Crystal record: Y2PtAuGa4Al8 (I4/mmm)

This crystal was modelled from YPdGa2Al4 (P4/mmm; itself a constructed crystal) by replacing 50% of the Pd by Pt in an ordered pattern, then replacing Pd by Au.

How was it computed?
r2SCAN: meta-GGA DFT (VASP), gave the structure
PBEsol: plane-wave DFT (VASP), relaxed for itself
SevenNet-l3i5: machine-learned potential, relaxed for itself

Computing times, on virtual CPUs of a shared Intel Xeon server
Method | k-points | One run
r2SCAN (VASP) | 6×6×6 | not given
r2SCAN (GPAW) | 6×6×6 | 7.5 min on 8 CPUs
PBEsol (VASP) | 6×6×6 | not given
mBEEF (VASP) | 6×6×6 | not given
SevenNet-l3i5 | n/a | under 1 s on 1 CPU
One run is the wall time to compute the 16-atom cell from scratch, at fixed geometry with those k-points, plus any analysis of its bands, orbitals and charges, which differs between methods.

The density of states is a broadened average over interpolated bands, and can be 20% or more from the value at the Fermi level itself.

Where are the atoms?
The crystal is tetragonal (I4/mmm). Its primitive cell in extended XYZ format, in Å:
16
Lattice="-4.2011 4.2011 0 -4.2011 -4.2011 0 4.2011 0 8.3185" pbc="T T T"
Al -4.201 -2.135 2.708
Al -4.201 2.135 2.708
Al 0 2.066 5.61
Al 0 -2.066 5.61
Al -6.337 0 2.708
Al -2.066 0 2.708
Al 2.066 0 5.61
Al -2.066 0 5.61
Ga -2.101 -2.101 1.203
Ga -2.101 2.101 1.203
Ga -2.101 -2.101 7.115
Ga -2.101 2.101 7.115
Y -4.201 0 8.254
Y -4.201 0 0.064
Pt 0 0 4.159
Au -4.201 0 4.159

What does the calculation predict?
Method | Formation energy (eV/atom) | Volume per atom (Å³) | Bulk modulus (GPa) | Density of states within 0.4 eV of E_F (states/eV per atom)
r2SCAN | −0.598 | 18.35 | n/a | 0.18
PBEsol | −0.539 | 18.19 | n/a | 0.22
SevenNet-l3i5 | −0.535 | 18.90 | 93 | n/a

It has no band gap in r2SCAN. With 8×8×8 k-points in place of 6×6×6, r2SCAN gives a density of states within 0.4 eV of E_F of 0.20 states/eV per atom.

What is known of its stability?
At 0 K, SevenNet-l3i5 finds it unstable, with imaginary vibration in a supercell of 64 atoms (down to 31i cm⁻¹).